Relaxed crystal structures

NaAlSiS4 (I-4), relaxed in PBE:
{"group": "I-4", "cell": {"a": 6.186, "c": 8.879}, "sites": [["Na", "2a", 0, 0, 0], ["Al", "2b", 0, 0, 0.5], ["Si", "2c", 0, 0.5, 0.25], ["S", "8g", 0.2539, 0.1825, 0.6357]]}
